Relaxed surfaces of CsGe (P-43n)

Miller indices refer to the conventional cell with roughly a = 13.8 Å. A slab's termination, or an adsorbate's site, needn't be the most stable one. Unless it was free, the lattice is the bulk crystal's, which may come from another functional.

A (100) slab (32 Cs and 32 Ge atoms), relaxed in r2SCAN with the first 30 atoms held:
64
Lattice="13.7646 0 0 0 13.7646 0 0 0 31.5436" pbc="T T F"
Cs 11.826 0.899 12.732
Cs 1.939 12.865 12.732
Cs 9.181 4.584 12.786
Cs 4.584 9.181 12.786
Ge 7.861 0.845 13.038
Ge 5.904 12.92 13.038
Ge 6.038 0.979 14.821
Ge 7.727 12.786 14.821
Cs 2.298 2.298 15.072
Cs 5.983 4.943 15.127
Cs 7.782 8.821 15.127
Cs 11.466 11.466 15.072
Cs 12.865 4.639 15.432
Cs 0.899 9.126 15.432
Ge 2.55 6.038 16.392
Ge 11.215 7.727 16.392
Ge 12.858 0.907 16.464
Cs 9.126 1.939 16.471
Ge 9.432 5.904 16.526
Ge 4.333 7.861 16.526
Cs 4.639 11.826 16.471
Ge 0.907 12.858 16.464
Ge 4.333 5.904 18.215
Ge 9.432 7.861 18.215
Ge 0.907 0.907 18.277
Cs 4.639 1.939 18.27
Ge 11.215 6.038 18.349
Ge 2.55 7.727 18.349
Cs 9.126 11.826 18.27
Ge 12.858 12.858 18.277
Cs 4.637 4.9 8.232
Cs 9.127 8.864 8.232
Cs 2.114 0.625 8.589
Cs 11.65 13.14 8.589
Cs 11.613 5.621 8.696
Cs 2.151 8.143 8.696
Ge 1.142 4.296 9.57
Ge 7.755 5.915 9.639
Ge 6.01 7.849 9.639
Ge 12.622 9.469 9.57
Ge 13.135 2.466 9.728
Ge 0.63 11.299 9.728
Cs 5.155 2.379 11.437
Ge 5.95 6.018 11.444
Ge 7.815 7.746 11.444
Cs 8.61 11.386 11.437
Ge 1.283 2.555 11.456
Ge 13.179 4.264 11.519
Ge 0.586 9.501 11.519
Ge 12.481 11.21 11.456
Cs 2.296 6.078 12.524
Cs 11.469 7.687 12.524
Cs 0.983 4.668 19.311
Cs 12.782 9.097 19.311
Cs 7.687 4.916 19.509
Cs 6.078 8.848 19.509
Cs 11.459 1.997 19.736
Cs 2.306 11.768 19.736
Ge 7.697 1.004 20.048
Ge 6.068 12.761 20.048
Ge 5.833 0.833 21.791
Ge 7.931 12.931 21.791
Cs 8.517 2.111 23.438
Cs 5.248 11.653 23.438

A (100) slab (32 Cs and 32 Ge atoms), relaxed in r2SCAN:
64
Lattice="13.7646 0 0 0 13.7646 0 0 0 28.3618" pbc="T T F"
Ge 6.162 0.843 8.082
Ge 7.602 12.922 8.082
Cs 2.315 1.996 8.288
Cs 11.45 11.769 8.288
Cs 6.011 4.886 8.481
Cs 7.754 8.879 8.481
Cs 12.812 4.799 8.814
Cs 0.952 8.966 8.814
Cs 9.321 2.144 9.749
Cs 4.443 11.621 9.749
Ge 12.912 0.967 9.848
Ge 2.6 5.913 9.768
Ge 11.165 7.852 9.768
Ge 0.852 12.797 9.848
Ge 9.388 6.021 9.908
Ge 4.376 7.744 9.908
Cs 4.651 1.884 11.588
Ge 4.357 5.814 11.622
Ge 9.407 7.951 11.622
Cs 9.113 11.881 11.588
Ge 0.953 0.861 11.654
Ge 11.193 6.129 11.717
Ge 2.572 7.635 11.717
Ge 12.812 12.904 11.654
Cs 0.877 4.586 12.665
Cs 12.887 9.178 12.665
Cs 7.803 4.96 12.986
Cs 5.962 8.805 12.986
Cs 11.46 2.293 13.091
Cs 2.305 11.472 13.091
Ge 7.722 0.988 13.288
Ge 6.043 12.777 13.288
Ge 5.895 0.84 15.074
Ge 7.87 12.925 15.074
Cs 4.589 4.578 15.271
Cs 9.175 9.187 15.271
Cs 1.923 0.921 15.375
Cs 11.842 12.844 15.375
Cs 11.469 6.005 15.697
Cs 2.296 7.76 15.697
Ge 0.753 4.311 16.645
Ge 13.012 9.454 16.645
Ge 12.696 2.525 16.74
Ge 7.743 5.93 16.708
Ge 6.022 7.835 16.708
Ge 1.068 11.24 16.74
Cs 8.766 2.231 16.774
Cs 4.998 11.533 16.774
Ge 0.861 2.506 18.454
Ge 5.915 6.03 18.514
Ge 7.85 7.735 18.514
Ge 12.903 11.259 18.454
Cs 4.739 2.439 18.613
Ge 12.795 4.282 18.594
Ge 0.97 9.482 18.594
Cs 9.026 11.325 18.613
Cs 2.084 5.93 19.548
Cs 11.681 7.834 19.548
Cs 11.768 0.871 19.881
Cs 1.996 12.893 19.881
Cs 8.878 4.567 20.074
Cs 4.887 9.197 20.074
Ge 7.725 0.72 20.28
Ge 6.04 13.044 20.28

A (110) slab (64 Cs and 64 Ge atoms), relaxed in r2SCAN with the first 98 atoms held:
128
Lattice="13.7646 0 0 0 19.466 0 0 0 39.7541" pbc="T T F"
Ge 7.789 0 12.725
Ge 0.907 9.733 12.725
Ge 6.038 12.228 12.896
Ge 12.92 16.971 12.896
Cs 2.244 2.007 13.272
Cs 9.126 7.726 13.272
Ge 5.976 1.282 14.007
Cs 9.181 3.25 14.007
Cs 2.298 6.483 14.007
Ge 12.858 8.451 14.007
Ge 12.858 11.015 14.007
Cs 2.298 12.983 14.007
Cs 9.181 16.216 14.007
Ge 5.976 18.184 14.007
Cs 9.126 11.74 14.742
Cs 2.244 17.459 14.742
Ge 12.92 2.495 15.118
Ge 6.038 7.238 15.118
Ge 7.789 0 15.289
Ge 0.907 9.733 15.289
Cs 12.865 14.384 15.916
Cs 5.983 14.815 15.916
Cs 4.639 10.468 16.014
Cs 11.521 18.731 16.014
Ge 0.845 1.111 16.502
Ge 0.979 3.661 16.473
Ge 7.861 6.072 16.473
Ge 7.727 8.622 16.502
Cs 4.943 3.916 16.651
Cs 11.826 5.817 16.651
Cs 4.584 0 17.257
Cs 11.466 9.733 17.257
Ge 9.432 14.505 17.584
Ge 2.55 14.694 17.584
Ge 12.786 2.466 17.668
Ge 5.904 7.267 17.668
Cs 8.821 2.644 17.923
Cs 1.939 7.089 17.923
Cs 0.899 11.642 18.658
Cs 7.782 17.557 18.658
Ge 4.333 13.31 18.779
Ge 11.215 15.889 18.779
Ge 11.215 13.31 18.968
Ge 4.333 15.889 18.968
Cs 7.782 11.642 19.089
Cs 0.899 17.557 19.089
Cs 1.939 2.644 19.824
Cs 8.821 7.089 19.824
Ge 5.904 2.466 20.079
Ge 12.786 7.267 20.079
Ge 2.55 14.505 20.163
Ge 9.432 14.694 20.163
Cs 11.466 0 20.49
Cs 4.584 9.733 20.49
Cs 11.826 3.916 21.096
Cs 4.943 5.817 21.096
Ge 7.727 1.111 21.245
Ge 0.845 8.622 21.245
Ge 7.861 3.661 21.274
Ge 0.979 6.072 21.274
Cs 11.521 10.468 21.733
Cs 4.639 18.731 21.733
Cs 5.983 14.384 21.831
Cs 12.865 14.815 21.831
Ge 0.907 0 22.458
Ge 7.789 9.733 22.458
Ge 6.038 2.495 22.629
Ge 12.92 7.238 22.629
Cs 2.244 11.74 23.005
Cs 9.126 17.459 23.005
Ge 12.858 1.282 23.74
Cs 2.298 3.25 23.74
Cs 9.181 6.483 23.74
Ge 5.976 8.451 23.74
Ge 5.976 11.015 23.74
Cs 9.181 12.983 23.74
Cs 2.298 16.216 23.74
Ge 12.858 18.184 23.74
Cs 9.126 2.007 24.475
Cs 2.244 7.726 24.475
Ge 12.92 12.228 24.851
Ge 6.038 16.971 24.851
Ge 0.907 0 25.022
Ge 7.789 9.733 25.022
Cs 12.865 4.651 25.649
Cs 5.983 5.082 25.649
Cs 4.639 0.735 25.747
Cs 11.521 8.998 25.747
Ge 0.845 10.844 26.235
Ge 0.979 13.394 26.206
Ge 7.861 15.805 26.206
Ge 7.727 18.355 26.235
Cs 4.943 13.649 26.384
Cs 11.826 15.55 26.384
Cs 11.466 0 26.99
Cs 4.584 9.733 26.99
Ge 9.432 4.772 27.317
Ge 2.55 4.961 27.317
Cs 8.602 13.119 8.409
Cs 1.72 16.08 8.409
Ge 5.941 12.428 10.367
Ge 12.824 16.771 10.367
Cs 4.816 0.061 10.871
Cs 11.698 9.672 10.871
Ge 7.834 11.028 11.402
Ge 0.952 18.171 11.402
Cs 11.487 0.472 11.73
Cs 4.604 9.261 11.73
Ge 7.848 13.575 11.729
Cs 11.72 13.671 11.658
Cs 4.838 15.528 11.658
Ge 0.966 15.624 11.729
Ge 12.724 12.192 27.371
Ge 5.841 17.007 27.371
Cs 1.155 1.923 28.386
Cs 8.037 7.81 28.386
Ge 11.136 3.37 28.591
Ge 4.399 3.769 28.577
Ge 11.281 5.964 28.577
Ge 4.253 6.363 28.591
Cs 7.59 1.904 28.728
Cs 0.708 7.829 28.728
Cs 1.501 12.663 29.517
Cs 8.384 16.536 29.517
Ge 9.441 4.797 29.899
Ge 2.558 4.936 29.899
Cs 12.874 4.625 31.398
Cs 5.992 5.108 31.398

A (210) slab (64 Cs and 64 Ge atoms), relaxed in r2SCAN with the first 90 atoms held:
128
Lattice="13.7646 0 0 0 30.7785 0 0 0 33.3794" pbc="T T F"
Ge 7.789 27.295 12.49
Cs 11.521 26.369 12.945
Cs 9.126 4.484 13.019
Ge 0.907 6.561 13.135
Cs 11.826 10.707 13.081
Ge 9.432 21.863 13.098
Ge 12.92 29.716 13.116
Ge 7.861 10.409 13.169
Ge 12.786 14.207 13.176
Cs 0.899 18.807 13.212
Ge 2.55 22.043 13.158
Cs 2.298 3.072 13.323
Cs 7.782 18.671 13.621
Cs 4.943 12.51 13.682
Ge 12.858 4.939 13.946
Ge 0.979 12.696 13.932
Ge 4.333 20.352 13.854
Ge 11.215 20.292 14.033
Ge 0.845 27.966 13.992
Ge 6.038 8.874 14.086
Cs 4.584 16.417 14.346
Cs 4.584 26.673 14.357
Ge 6.038 3.437 14.616
Ge 0.845 15.124 14.711
Ge 11.215 22.798 14.669
Ge 12.858 7.372 14.757
Ge 4.333 22.738 14.849
Ge 0.979 30.394 14.771
Cs 4.943 30.579 15.02
Cs 7.782 24.419 15.082
Cs 2.298 9.239 15.379
Ge 7.861 1.903 15.533
Ge 2.55 21.047 15.545
Cs 0.899 24.282 15.491
Ge 12.786 28.883 15.526
Cs 11.826 1.605 15.621
Ge 0.907 5.75 15.568
Ge 12.92 13.374 15.586
Ge 9.432 21.227 15.604
Cs 9.126 7.827 15.683
Cs 11.521 16.721 15.758
Cs 8.821 28.971 15.824
Ge 7.789 15.795 16.213
Ge 7.727 4.313 16.367
Cs 9.181 12.306 16.401
Cs 4.639 6.218 16.488
Ge 5.904 2.658 17.044
Ge 5.976 14.173 17.024
Cs 5.983 20.405 17.089
Cs 1.939 2.409 17.23
Cs 12.865 20.814 17.225
Cs 11.466 5.128 17.435
Cs 2.244 17.526 17.366
Cs 11.466 25.651 17.424
Cs 2.244 13.253 17.492
Cs 12.865 9.964 17.633
Cs 1.939 28.37 17.628
Cs 5.983 10.373 17.769
Ge 5.976 16.606 17.835
Ge 5.904 28.12 17.814
Cs 4.639 24.56 18.371
Cs 9.181 18.473 18.457
Ge 7.727 26.466 18.491
Ge 7.789 14.984 18.645
Cs 8.821 1.808 19.034
Cs 11.521 14.057 19.1
Cs 9.126 22.951 19.175
Cs 11.826 29.174 19.237
Ge 12.786 1.896 19.332
Ge 9.432 9.551 19.254
Ge 2.55 9.731 19.314
Ge 12.92 17.405 19.272
Ge 0.907 25.028 19.291
Ge 7.861 28.876 19.325
Cs 0.899 6.496 19.367
Cs 2.298 21.539 19.479
Cs 4.943 0.199 19.838
Cs 7.782 6.36 19.776
Ge 4.333 8.04 20.009
Ge 0.979 0.385 20.087
Ge 0.845 15.654 20.147
Ge 12.858 23.406 20.101
Ge 11.215 7.98 20.189
Ge 6.038 27.341 20.242
Cs 4.584 14.361 20.512
Ge 11.215 10.487 20.825
Ge 6.038 21.905 20.772
Ge 0.845 2.813 20.866
Ge 0.979 18.082 20.926
Ge 12.858 25.839 20.912
Cs 5.507 28.388 7.961
Cs 8.378 10.548 9.73
Ge 8.065 27.938 10.069
Cs 9.009 24.538 10.365
Ge 6.049 26.432 10.812
Cs 1.569 14.321 11.002
Cs 2.339 29.343 11.285
Cs 11.681 7.034 11.369
Ge 6.105 28.915 11.46
Cs 5.678 22.711 11.568
Ge 5.836 9.693 11.701
Cs 13.011 22.257 11.712
Cs 4.558 6.31 12.1
Cs 9.311 30.664 12.107
Ge 7.726 8.022 12.273
Ge 4.335 10.531 20.922
Cs 4.884 18.368 20.974
Cs 7.946 12.134 21.23
Cs 0.816 12.033 21.5
Ge 7.875 20.296 21.518
Cs 11.805 20.05 21.572
Cs 2.043 27.708 21.562
Ge 12.863 1.041 21.728
Ge 2.591 8.82 21.716
Ge 12.733 16.575 21.657
Ge 0.916 24.203 21.721
Ge 9.44 8.905 21.775
Cs 9.043 26.423 21.805
Cs 11.638 4.376 21.906
Ge 7.803 22.643 22.559
Cs 4.601 24.423 22.762
Ge 5.925 20.976 23.122
Cs 5.955 8.434 23.169
Cs 12.977 8.562 23.19
Cs 11.591 23.73 23.444
Cs 1.935 1.161 23.604
Cs 1.533 16.446 23.857
Cs 8.535 19.861 24.887

A (211) slab (64 Cs and 64 Ge atoms), relaxed in r2SCAN with the first 66 atoms held:
128
Lattice="19.466 0 0 0 23.8409 0 0 0 30.6939" pbc="T T F"
Ge 13.31 2.579 12.616
Ge 6.156 14.499 12.616
Ge 15.889 2.424 12.725
Ge 3.577 14.344 12.725
Ge 7.267 4.393 13.257
Ge 12.199 16.313 13.257
Ge 0 7.424 13.424
Cs 7.726 9.843 13.351
Ge 0 19.344 13.424
Cs 11.74 21.763 13.351
Cs 9.733 1.327 13.809
Cs 3.25 9.274 13.819
Cs 16.216 9.274 13.819
Cs 9.733 13.247 13.809
Cs 3.25 21.194 13.819
Cs 16.216 21.194 13.819
Ge 8.622 6.397 14.073
Ge 10.844 18.318 14.073
Ge 6.072 6.498 14.166
Cs 11.74 8.642 14.199
Ge 13.394 18.419 14.166
Cs 7.726 20.563 14.199
Cs 5.817 1.04 14.453
Cs 13.649 12.96 14.453
Cs 18.731 0.343 14.572
Ge 2.466 2.424 14.65
Cs 0.735 12.264 14.572
Ge 17 14.344 14.65
Cs 17.557 4.669 15.362
Cs 1.909 16.589 15.362
Cs 11.642 4.317 15.611
Cs 7.824 16.237 15.611
Cs 14.384 1.04 15.726
Cs 5.082 12.96 15.726
Cs 2.644 5.869 15.787
Cs 16.822 17.79 15.787
Ge 14.505 6.498 16.09
Ge 4.961 18.419 16.09
Ge 2.495 0.419 16.231
Ge 16.971 12.34 16.231
Ge 1.111 2.525 16.812
Ge 8.451 11.397 16.822
Ge 11.015 11.397 16.822
Ge 18.355 14.445 16.812
Ge 8.451 23.317 16.822
Ge 11.015 23.317 16.822
Ge 3.661 2.579 16.938
Cs 7.089 4.317 16.885
Cs 18.731 8.987 16.889
Ge 15.805 14.499 16.938
Cs 12.377 16.237 16.885
Cs 0.735 20.907 16.889
Cs 5.817 8.642 17.506
Ge 2.495 10.526 17.514
Cs 13.649 20.563 17.506
Ge 16.971 22.446 17.514
Ge 9.733 1.57 17.562
Ge 14.694 4.393 17.579
Cs 9.733 7.94 17.562
Ge 9.733 13.491 17.562
Ge 4.772 16.313 17.579
Cs 9.733 19.86 17.562
Cs 14.384 9.843 17.93
Cs 5.082 21.763 17.93
Ge 15.889 6.552 18.235
Ge 3.577 18.473 18.235
Cs 0.224 7.981 8.225
Cs 19.242 19.902 8.225
Ge 12.21 10.641 9.082
Ge 7.256 22.561 9.082
Cs 9.057 8.432 9.178
Cs 10.409 20.352 9.178
Cs 15.593 9.37 9.305
Cs 3.873 21.29 9.305
Cs 11.724 0.724 9.772
Cs 7.742 12.644 9.772
Cs 2.256 11.793 10.103
Cs 17.21 23.714 10.103
Cs 7.006 2.097 10.205
Cs 12.46 14.018 10.205
Ge 14.716 2.396 10.461
Ge 4.75 14.316 10.461
Ge 12.226 8.641 10.65
Ge 7.24 20.561 10.65
Ge 18.184 7.214 11.234
Ge 10.794 10.731 11.235
Ge 1.282 19.135 11.234
Ge 8.672 22.651 11.235
Ge 1.323 7.216 11.278
Ge 18.143 19.136 11.278
Cs 10.712 5.232 11.432
Cs 8.754 17.153 11.432
Ge 13.31 10.807 11.457
Ge 6.156 22.727 11.457
Ge 19.455 9.378 11.722
Ge 0.011 21.298 11.722
Cs 19.298 3.863 11.908
Ge 7.265 6.549 11.89
Cs 0.168 15.784 11.908
Ge 12.201 18.469 11.89
Cs 3.937 4.746 11.963
Cs 14.838 5.81 12.016
Cs 15.529 16.667 11.963
Cs 4.628 17.731 12.016
Ge 14.441 0.375 12.089
Ge 5.025 12.296 12.089
Ge 13.255 6.415 18.291
Ge 6.211 18.335 18.291
Cs 17.413 2.023 18.784
Cs 2.053 13.943 18.784
Ge 2.587 8.458 18.975
Ge 9.743 11.347 19.037
Ge 16.88 20.378 18.975
Ge 9.723 23.268 19.037
Cs 6.748 1.276 19.435
Cs 12.718 13.197 19.435
Cs 12.786 1.219 19.551
Cs 6.681 13.14 19.551
Cs 1.771 0.655 19.677
Ge 1.208 10.485 19.709
Ge 3.789 10.684 19.695
Cs 17.695 12.576 19.677
Ge 18.258 22.406 19.709
Ge 15.677 22.604 19.695
Cs 14.677 5.29 21.157
Cs 4.789 17.21 21.157
Cs 2.668 8.786 22.372
Cs 16.798 20.707 22.372
